Relaxed structures from a DFT study of a free-standing 0.65 nm thick (0001) film of Os (P63/mmc); 3 atomic layers

They can include metastable forms, forms that only their symmetry keeps from distorting, and reference structures, such as a clean host or a free molecule. Many lattices were held, and may come from another functional.

A film (3 Os atoms), relaxed in PBEsol:
3
Lattice="2.7405 0 0 1.3703 2.3734 0 0 0 19.3" pbc="T T F"
Os 1.37 0.791 7.575
Os 2.741 1.582 9.65
Os 1.37 0.791 11.725

A film (3 Os atoms), relaxed in r2SCAN:
3
Lattice="2.7405 0 0 1.3703 2.3734 0 0 0 19.3" pbc="T T F"
Os 1.37 0.791 7.567
Os 2.741 1.582 9.65
Os 1.37 0.791 11.733
